Relaxed surfaces of Hf4Ru5In (P4/mmm)

Miller indices refer to the conventional cell with roughly a = 3.2 Å, c = 16.1 Å. A slab's termination, or an adsorbate's site, needn't be the most stable one. Unless it was free, the lattice is the bulk crystal's, which may come from another functional.

A (110) slab (16 Hf, 4 In and 20 Ru atoms), relaxed in r2SCAN:
40
Lattice="4.5732 0 0 0 16.0401 0 0 0 21.8598" pbc="T T F"
In 2.287 8.02 7.264
Hf 2.287 1.627 7.527
Hf 2.287 4.898 7.526
Hf 2.287 11.142 7.526
Hf 2.287 14.413 7.527
Ru 0 3.229 7.647
Ru 0 6.428 7.645
Ru 0 9.612 7.645
Ru 0 12.812 7.647
Ru 0 0 7.656
Ru 2.287 0 9.783
Hf 0 1.621 9.773
Ru 2.287 3.2 9.775
Hf 0 4.869 9.775
Ru 2.287 6.357 9.771
In 0 8.02 9.83
Ru 2.287 9.683 9.771
Hf 0 11.171 9.775
Ru 2.287 12.84 9.775
Hf 0 14.419 9.773
In 2.287 8.02 12.03
Ru 0 0 12.077
Hf 2.287 1.621 12.087
Ru 0 3.2 12.085
Hf 2.287 4.869 12.085
Ru 0 6.357 12.089
Ru 0 9.683 12.089
Hf 2.287 11.171 12.085
Ru 0 12.84 12.085
Hf 2.287 14.419 12.087
Ru 2.287 0 14.204
Ru 2.287 3.229 14.213
Ru 2.287 6.428 14.215
Ru 2.287 9.612 14.215
Ru 2.287 12.812 14.213
Hf 0 1.627 14.333
Hf 0 4.898 14.333
Hf 0 11.142 14.333
Hf 0 14.413 14.333
In 0 8.02 14.596

A (110) slab with H2O added as an adsorbate (2 H, 32 Hf, 8 In, 1 O and 40 Ru atoms), relaxed in r2SCAN with the first 40 atoms held:
83
Lattice="9.1464 0 0 0 16.0401 0 0 0 21.8598" pbc="T T F"
In 2.287 8.02 6.014
In 6.86 8.02 6.014
Hf 2.287 1.627 6.277
Hf 6.86 1.627 6.277
Hf 2.287 4.898 6.276
Hf 6.86 4.898 6.276
Hf 2.287 11.142 6.276
Hf 6.86 11.142 6.276
Hf 2.287 14.413 6.277
Hf 6.86 14.413 6.277
Ru 0 0 6.406
Ru 4.573 0 6.406
Ru 0 3.229 6.397
Ru 4.573 3.229 6.397
Ru 0 6.428 6.395
Ru 4.573 6.428 6.395
Ru 0 9.612 6.395
Ru 4.573 9.612 6.395
Ru 0 12.812 6.397
Ru 4.573 12.812 6.397
Ru 2.287 0 8.533
Ru 6.86 0 8.533
Hf 0 1.621 8.523
Hf 4.573 1.621 8.523
Ru 2.287 3.2 8.525
Ru 6.86 3.2 8.525
Hf 0 4.869 8.525
Hf 4.573 4.869 8.525
Ru 2.287 6.357 8.521
Ru 6.86 6.357 8.521
Ru 2.287 9.683 8.521
Ru 6.86 9.683 8.521
Hf 0 11.171 8.525
Hf 4.573 11.171 8.525
Ru 2.287 12.84 8.525
Ru 6.86 12.84 8.525
Hf 0 14.419 8.523
Hf 4.573 14.419 8.523
In 0 8.02 8.58
In 4.573 8.02 8.58
Ru 0 -0.001 10.824
Hf 2.285 1.624 10.831
Hf 6.861 1.624 10.832
Ru -0.001 3.2 10.831
Ru 4.575 3.197 10.831
Hf 2.305 4.87 10.848
Hf 6.845 4.871 10.843
Ru 0.001 6.35 10.836
Ru 4.573 6.354 10.845
In 2.285 8.02 10.781
In 6.862 8.019 10.784
Ru 4.572 9.691 10.841
Ru 9.145 9.687 10.838
Hf 2.283 11.17 10.835
Hf 6.861 11.171 10.834
Ru 0 12.842 10.834
Ru 4.573 12.84 10.834
Hf 2.286 14.417 10.835
Hf 6.86 14.417 10.836
Ru 4.573 16.038 10.825
Ru 2.284 -0.001 12.946
Ru 6.863 -0.001 12.947
Ru 2.279 3.219 12.957
Ru 6.858 3.22 12.957
Ru 2.255 6.43 12.962
Ru 6.857 6.423 12.967
Ru 2.273 9.618 12.964
Ru 6.871 9.622 12.966
Ru 2.287 12.814 12.96
Ru 6.858 12.815 12.96
Hf 0.002 1.63 13.078
Hf 4.57 1.624 13.065
Hf 0 4.907 13.086
Hf 0 11.132 13.093
Hf 4.572 11.142 13.084
Hf 0 14.41 13.08
Hf 4.573 14.409 13.082
Hf 4.589 4.893 13.202
In 4.573 8.031 13.288
In 9.138 8.021 13.376
O 4.229 5.027 15.47
H 3.255 5.065 15.509
H 4.55 5.863 15.837

A (110) slab with NH3 added as an adsorbate (3 H, 32 Hf, 8 In, 1 N and 40 Ru atoms), relaxed in r2SCAN with the first 40 atoms held:
84
Lattice="9.1464 0 0 0 16.0401 0 0 0 21.8598" pbc="T T F"
In 2.287 8.02 6.014
In 6.86 8.02 6.014
Hf 2.287 1.627 6.277
Hf 6.86 1.627 6.277
Hf 2.287 4.898 6.276
Hf 6.86 4.898 6.276
Hf 2.287 11.142 6.276
Hf 6.86 11.142 6.276
Hf 2.287 14.413 6.277
Hf 6.86 14.413 6.277
Ru 0 0 6.406
Ru 4.573 0 6.406
Ru 0 3.229 6.397
Ru 4.573 3.229 6.397
Ru 0 6.428 6.395
Ru 4.573 6.428 6.395
Ru 0 9.612 6.395
Ru 4.573 9.612 6.395
Ru 0 12.812 6.397
Ru 4.573 12.812 6.397
Ru 2.287 0 8.533
Ru 6.86 0 8.533
Hf 0 1.621 8.523
Hf 4.573 1.621 8.523
Ru 2.287 3.2 8.525
Ru 6.86 3.2 8.525
Hf 0 4.869 8.525
Hf 4.573 4.869 8.525
Ru 2.287 6.357 8.521
Ru 6.86 6.357 8.521
Ru 2.287 9.683 8.521
Ru 6.86 9.683 8.521
Hf 0 11.171 8.525
Hf 4.573 11.171 8.525
Ru 2.287 12.84 8.525
Ru 6.86 12.84 8.525
Hf 0 14.419 8.523
Hf 4.573 14.419 8.523
In 0 8.02 8.58
In 4.573 8.02 8.58
Ru 4.573 -0.001 10.824
Hf 2.289 1.625 10.831
Hf 6.857 1.625 10.831
Ru 0 3.197 10.827
Ru 4.573 3.201 10.83
Hf 2.265 4.871 10.848
Hf 6.881 4.872 10.849
Ru 4.573 6.348 10.833
Ru 0 6.357 10.841
In 2.289 8.019 10.782
In 6.857 8.019 10.782
Ru 0 9.691 10.84
Ru 4.573 9.688 10.838
Hf 2.289 11.17 10.834
Hf 6.857 11.17 10.834
Ru 0 12.84 10.834
Ru 4.573 12.841 10.834
Hf 2.287 14.417 10.835
Hf 6.859 14.417 10.835
Ru 0 16.036 10.823
Ru 2.29 -0.001 12.948
Ru 6.856 -0.001 12.948
Ru 2.285 3.216 12.961
Ru 6.861 3.216 12.961
Ru 2.3 6.429 12.962
Ru 6.846 6.428 12.963
Ru 2.297 9.619 12.965
Ru 6.848 9.62 12.965
Ru 2.285 12.814 12.961
Ru 6.861 12.814 12.961
Hf 0 1.626 13.056
Hf 4.573 1.628 13.078
Hf 4.573 4.903 13.082
Hf 0 11.141 13.084
Hf 4.573 11.133 13.092
Hf 0 14.409 13.081
Hf 4.573 14.411 13.081
Hf 0.001 4.893 13.233
In -0.001 8.028 13.29
In 4.573 8.02 13.372
N 9.132 5.037 15.581
H 8.249 5.436 15.889
H 0.735 5.647 15.899
H 0.1 4.136 16.033

A (110) slab with NH3 added as an adsorbate (3 H, 32 Hf, 8 In, 1 N and 40 Ru atoms), relaxed in r2SCAN with the first 40 atoms held:
84
Lattice="9.1464 0 0 0 16.0401 0 0 0 21.8598" pbc="T T F"
In 2.287 8.02 6.014
In 6.86 8.02 6.014
Hf 2.287 1.627 6.277
Hf 6.86 1.627 6.277
Hf 2.287 4.898 6.276
Hf 6.86 4.898 6.276
Hf 2.287 11.142 6.276
Hf 6.86 11.142 6.276
Hf 2.287 14.413 6.277
Hf 6.86 14.413 6.277
Ru 0 0 6.406
Ru 4.573 0 6.406
Ru 0 3.229 6.397
Ru 4.573 3.229 6.397
Ru 0 6.428 6.395
Ru 4.573 6.428 6.395
Ru 0 9.612 6.395
Ru 4.573 9.612 6.395
Ru 0 12.812 6.397
Ru 4.573 12.812 6.397
Ru 2.287 0 8.533
Ru 6.86 0 8.533
Hf 0 1.621 8.523
Hf 4.573 1.621 8.523
Ru 2.287 3.2 8.525
Ru 6.86 3.2 8.525
Hf 0 4.869 8.525
Hf 4.573 4.869 8.525
Ru 2.287 6.357 8.521
Ru 6.86 6.357 8.521
Ru 2.287 9.683 8.521
Ru 6.86 9.683 8.521
Hf 0 11.171 8.525
Hf 4.573 11.171 8.525
Ru 2.287 12.84 8.525
Ru 6.86 12.84 8.525
Hf 0 14.419 8.523
Hf 4.573 14.419 8.523
In 0 8.02 8.58
In 4.573 8.02 8.58
Ru 0 -0.001 10.824
Ru 4.573 -0.001 10.824
Hf 2.287 1.621 10.834
Hf 6.86 1.621 10.835
Ru 0 3.197 10.833
Ru 4.573 3.198 10.833
Hf 2.287 4.87 10.83
Hf 6.86 4.867 10.831
Ru 0.007 6.353 10.842
Ru 4.567 6.353 10.842
In 2.287 8.04 10.83
In 6.859 8.015 10.786
Hf 2.286 11.181 10.834
Hf 6.86 11.166 10.822
Ru 4.577 12.839 10.831
Ru 9.142 12.839 10.831
Hf 2.287 14.422 10.837
Hf 6.86 14.419 10.832
Ru 0.023 9.675 10.85
Ru 4.55 9.675 10.85
Ru 6.86 0.001 12.947
Ru 2.287 12.837 12.949
Ru 2.286 3.217 12.956
Ru 6.86 3.218 12.96
Ru 2.287 6.397 12.976
Ru 6.86 6.397 12.967
Ru 6.861 9.636 12.957
Ru 6.86 12.81 12.955
Ru 2.287 16.034 12.952
Hf 0.002 1.625 13.081
Hf 4.572 1.625 13.081
Hf 0.001 4.888 13.086
Hf 4.573 4.889 13.086
Ru 2.289 9.642 13.139
Hf 4.584 11.145 13.061
Hf 9.136 11.145 13.061
Hf 4.579 14.41 13.085
Hf 9.141 14.41 13.085
In 4.598 8.006 13.304
In 9.123 8.006 13.302
N 2.282 9.838 15.373
H 2.305 10.808 15.667
H 1.454 9.408 15.772
H 3.083 9.367 15.777
